Relaxed structures: YPt2B2C

The amount of N in YPt2B2C was varied, by putting it in place of one C atom in cells of 54 and 30 atoms. In each cell the atoms and the lattice relaxed.

N substituting for C in YPt2B2C (I4/mmm), 11.1% N, relaxed in r2SCAN:
{"group": "I4/mmm", "cell": {"a": 11.331, "c": 10.786}, "sites": [["B", "4e", 0, 0, 0.3687], ["B", "16m", 0.166, 0.166, 0.1367], ["B", "16n", 0, 0.3333, 0.3637], ["C", "8h", 0.1664, 0.1664, 0], ["C", "8j", 0, 0.3337, 0.5], ["N", "2b", 0, 0, 0.5], ["Pt", "4d", 0, 0.5, 0.25], ["Pt", "16k", 0.1668, 0.3332, 0.25], ["Pt", "16n", 0, 0.1659, 0.2541], ["Y", "2a", 0, 0, 0], ["Y", "8h", 0.1696, 0.1696, 0.5], ["Y", "8i", 0, 0.3322, 0]]}

N substituting for C in YPt2B2C (I4/mmm), 11.1% N, relaxed in PBEsol:
{"group": "I4/mmm", "cell": {"a": 11.267, "c": 10.736}, "sites": [["B", "4e", 0, 0, 0.368], ["B", "16m", 0.166, 0.166, 0.1376], ["B", "16n", 0, 0.3334, 0.3628], ["C", "8h", 0.1664, 0.1664, 0], ["C", "8j", 0, 0.3337, 0.5], ["N", "2b", 0, 0, 0.5], ["Pt", "4d", 0, 0.5, 0.25], ["Pt", "16k", 0.1668, 0.3332, 0.25], ["Pt", "16n", 0, 0.1659, 0.254], ["Y", "2a", 0, 0, 0], ["Y", "8h", 0.1697, 0.1697, 0.5], ["Y", "8i", 0, 0.3321, 0]]}

N substituting for C in YPt2B2C (I4/mmm), 11.1% N, relaxed in r2SCAN+SOC:
{"group": "I4/mmm", "cell": {"a": 11.313, "c": 10.797}, "sites": [["B", "4e", 0, 0, 0.3686], ["B", "16m", 0.1661, 0.1661, 0.1366], ["B", "16n", 0, 0.3333, 0.3638], ["C", "8h", 0.1663, 0.1663, 0], ["C", "8j", 0, 0.3337, 0.5], ["N", "2b", 0, 0, 0.5], ["Pt", "4d", 0, 0.5, 0.25], ["Pt", "16k", 0.1668, 0.3332, 0.25], ["Pt", "16n", 0, 0.1659, 0.2541], ["Y", "2a", 0, 0, 0], ["Y", "8h", 0.1696, 0.1696, 0.5], ["Y", "8i", 0, 0.3323, 0]]}

N substituting for C in YPt2B2C (I4/mmm), 11.1% N, relaxed in HSE06:
{"group": "I4/mmm", "cell": {"a": 11.305, "c": 10.748}, "sites": [["B", "4e", 0, 0, 0.3688], ["B", "16m", 0.166, 0.166, 0.1368], ["B", "16n", 0, 0.3332, 0.3636], ["C", "8h", 0.1665, 0.1665, 0], ["C", "8j", 0, 0.3333, 0.5], ["N", "2b", 0, 0, 0.5], ["Pt", "4d", 0, 0.5, 0.25], ["Pt", "16k", 0.1667, 0.3333, 0.25], ["Pt", "16n", 0, 0.1659, 0.254], ["Y", "2a", 0, 0, 0], ["Y", "8h", 0.1694, 0.1694, 0.5], ["Y", "8i", 0, 0.332, 0]]}

N substituting for C in YPt2B2C (I4/mmm), 20% N, relaxed in r2SCAN:
{"group": "I4/m", "cell": {"a": 8.45, "c": 10.754}, "sites": [["B", "4e", 0, 0, 0.1314], ["B", "16i", 0.0999, 0.2988, 0.3631], ["C", "8h", 0.0972, 0.2975, 0.5], ["N", "2a", 0, 0, 0], ["Pt", "4d", 0, 0.5, 0.25], ["Pt", "16i", 0.0995, 0.8007, 0.244], ["Y", "2b", 0, 0, 0.5], ["Y", "8h", 0.1042, 0.3053, 0]]}

N substituting for C in YPt2B2C (I4/mmm), 20% N, relaxed in PBEsol:
{"group": "I4/m", "cell": {"a": 8.402, "c": 10.707}, "sites": [["B", "4e", 0, 0, 0.132], ["B", "16i", 0.0996, 0.2985, 0.3622], ["C", "8h", 0.0975, 0.2977, 0.5], ["N", "2a", 0, 0, 0], ["Pt", "4d", 0, 0.5, 0.25], ["Pt", "16i", 0.0995, 0.8007, 0.2443], ["Y", "2b", 0, 0, 0.5], ["Y", "8h", 0.1044, 0.3055, 0]]}

N substituting for C in YPt2B2C (I4/mmm), 20% N, relaxed in r2SCAN+SOC:
{"group": "I4/m", "cell": {"a": 8.437, "c": 10.765}, "sites": [["B", "4e", 0, 0, 0.1315], ["B", "16i", 0.0999, 0.2988, 0.3632], ["C", "8h", 0.0973, 0.2975, 0.5], ["N", "2a", 0, 0, 0], ["Pt", "4d", 0, 0.5, 0.25], ["Pt", "16i", 0.0995, 0.8006, 0.2442], ["Y", "2b", 0, 0, 0.5], ["Y", "8h", 0.104, 0.3052, 0]]}

N substituting for C in YPt2B2C (I4/mmm), 20% N, relaxed in HSE06:
{"group": "I4/m", "cell": {"a": 8.43, "c": 10.715}, "sites": [["B", "4e", 0, 0, 0.1314], ["B", "16i", 0.1, 0.2986, 0.3628], ["C", "8h", 0.0978, 0.2979, 0.5], ["N", "2a", 0, 0, 0], ["Pt", "4d", 0, 0.5, 0.25], ["Pt", "16i", 0.0994, 0.8007, 0.2444], ["Y", "2b", 0, 0, 0.5], ["Y", "8h", 0.1046, 0.3052, 0]]}
